Relaxed crystal structures

WAs2 (C2/m), relaxed in PBEsol:
{"group": "C2/m", "cell": {"a": 9.056, "b": 3.301, "c": 7.665, "beta": 119.13}, "sites": [["W", "4i", 0.1519, 0, 0.2005], ["As", "4i", 0.4026, 0, 0.109], ["As", "4i", 0.1456, 0, 0.5326]]}

W9NiC8 (P-6m2), relaxed in r2SCAN:
{"group": "P-6m2", "cell": {"a": 2.9, "c": 26.727}, "sites": [["Ni", "1c", "1/3", "2/3", 0], ["W", "2g", 0, 0, 0.0757], ["W", "2g", 0, 0, 0.1812], ["W", "2g", 0, 0, 0.2876], ["W", "2g", 0, 0, 0.3938], ["W", "1b", 0, 0, 0.5], ["C", "2h", "1/3", "2/3", 0.1278], ["C", "2h", "1/3", "2/3", 0.2341], ["C", "2h", "1/3", "2/3", 0.3405], ["C", "2h", "1/3", "2/3", 0.4468]]}

W9ZnC8 (P-6m2), relaxed in r2SCAN:
{"group": "P-6m2", "cell": {"a": 2.906, "c": 27.043}, "sites": [["Zn", "1c", "1/3", "2/3", 0], ["W", "2g", 0, 0, 0.0814], ["W", "2g", 0, 0, 0.1853], ["W", "2g", 0, 0, 0.2903], ["W", "2g", 0, 0, 0.3951], ["W", "1b", 0, 0, 0.5], ["C", "2h", "1/3", "2/3", 0.1316], ["C", "2h", "1/3", "2/3", 0.2373], ["C", "2h", "1/3", "2/3", 0.3424], ["C", "2h", "1/3", "2/3", 0.4475]]}

W12ZnC11 (P-6m2), relaxed in r2SCAN:
{"group": "P-6m2", "cell": {"a": 2.908, "c": 35.547}, "sites": [["Zn", "1c", "1/3", "2/3", 0], ["W", "2g", 0, 0, 0.0619], ["W", "2g", 0, 0, 0.1409], ["W", "2g", 0, 0, 0.2208], ["W", "2g", 0, 0, 0.3005], ["W", "2g", 0, 0, 0.3803], ["W", "2g", 0, 0, 0.4601], ["C", "2h", "1/3", "2/3", 0.1001], ["C", "2h", "1/3", "2/3", 0.1804], ["C", "2h", "1/3", "2/3", 0.2604], ["C", "2h", "1/3", "2/3", 0.3403], ["C", "2h", "1/3", "2/3", 0.4202], ["C", "1d", "1/3", "2/3", 0.5]]}

W12HgC11 (P-6m2), relaxed in r2SCAN:
{"group": "P-6m2", "cell": {"a": 2.915, "c": 36.013}, "sites": [["Hg", "1c", "1/3", "2/3", 0], ["W", "2g", 0, 0, 0.0681], ["W", "2g", 0, 0, 0.1458], ["W", "2g", 0, 0, 0.2246], ["W", "2g", 0, 0, 0.3033], ["W", "2g", 0, 0, 0.382], ["W", "2g", 0, 0, 0.4607], ["C", "2h", "1/3", "2/3", 0.1054], ["C", "2h", "1/3", "2/3", 0.1848], ["C", "2h", "1/3", "2/3", 0.2637], ["C", "2h", "1/3", "2/3", 0.3425], ["C", "2h", "1/3", "2/3", 0.4213], ["C", "1d", "1/3", "2/3", 0.5]]}

W10ZnC10 (P3m1), relaxed in r2SCAN:
{"group": "P3m1", "cell": {"a": 2.919, "c": 30.849}, "sites": [["W", "1a", 0, 0, 0], ["W", "1a", 0, 0, 0.091], ["W", "1a", 0, 0, 0.1829], ["W", "1a", 0, 0, 0.2747], ["W", "1a", 0, 0, 0.3665], ["W", "1a", 0, 0, 0.4583], ["W", "1a", 0, 0, 0.5502], ["W", "1a", 0, 0, 0.6421], ["W", "1a", 0, 0, 0.7342], ["W", "1a", 0, 0, 0.8272], ["C", "1b", "1/3", "2/3", 0.0441], ["C", "1b", "1/3", "2/3", 0.1365], ["C", "1b", "1/3", "2/3", 0.2285], ["C", "1b", "1/3", "2/3", 0.3205], ["C", "1b", "1/3", "2/3", 0.4124], ["C", "1b", "1/3", "2/3", 0.5042], ["C", "1b", "1/3", "2/3", 0.596], ["C", "1b", "1/3", "2/3", 0.6878], ["C", "1b", "1/3", "2/3", 0.7784], ["C", "1b", "1/3", "2/3", 0.8644], ["Zn", "1b", "1/3", "2/3", 0.9286]]}

W10NiC10 (P3m1), relaxed in r2SCAN:
{"group": "P3m1", "cell": {"a": 2.918, "c": 30.442}, "sites": [["W", "1a", 0, 0, 0], ["W", "1a", 0, 0, 0.0926], ["W", "1a", 0, 0, 0.1857], ["W", "1a", 0, 0, 0.2787], ["W", "1a", 0, 0, 0.3717], ["W", "1a", 0, 0, 0.4648], ["W", "1a", 0, 0, 0.5579], ["W", "1a", 0, 0, 0.6511], ["W", "1a", 0, 0, 0.7443], ["W", "1a", 0, 0, 0.8386], ["C", "1b", "1/3", "2/3", 0.0455], ["C", "1b", "1/3", "2/3", 0.1388], ["C", "1b", "1/3", "2/3", 0.232], ["C", "1b", "1/3", "2/3", 0.3252], ["C", "1b", "1/3", "2/3", 0.4183], ["C", "1b", "1/3", "2/3", 0.5114], ["C", "1b", "1/3", "2/3", 0.6045], ["C", "1b", "1/3", "2/3", 0.6975], ["C", "1b", "1/3", "2/3", 0.7896], ["C", "1b", "1/3", "2/3", 0.8755], ["Ni", "1b", "1/3", "2/3", 0.9349]]}

WMnB (Pnma), relaxed in r2SCAN:
{"group": "Pnma", "cell": {"a": 5.826, "b": 3.157, "c": 6.937}, "sites": [["W", "4c", 0.0313, 0.25, 0.6727], ["Mn", "4c", 0.1418, 0.25, 0.0582], ["B", "4c", 0.7645, 0.25, 0.1352]]}

TiW4As4 (I4/m), relaxed in r2SCAN:
{"group": "I4/m", "cell": {"a": 9.653, "c": 3.267}, "sites": [["Ti", "2a", 0, 0, 0], ["W", "8h", 0.2992, 0.3742, 0], ["As", "8h", 0.0575, 0.2843, 0]]}
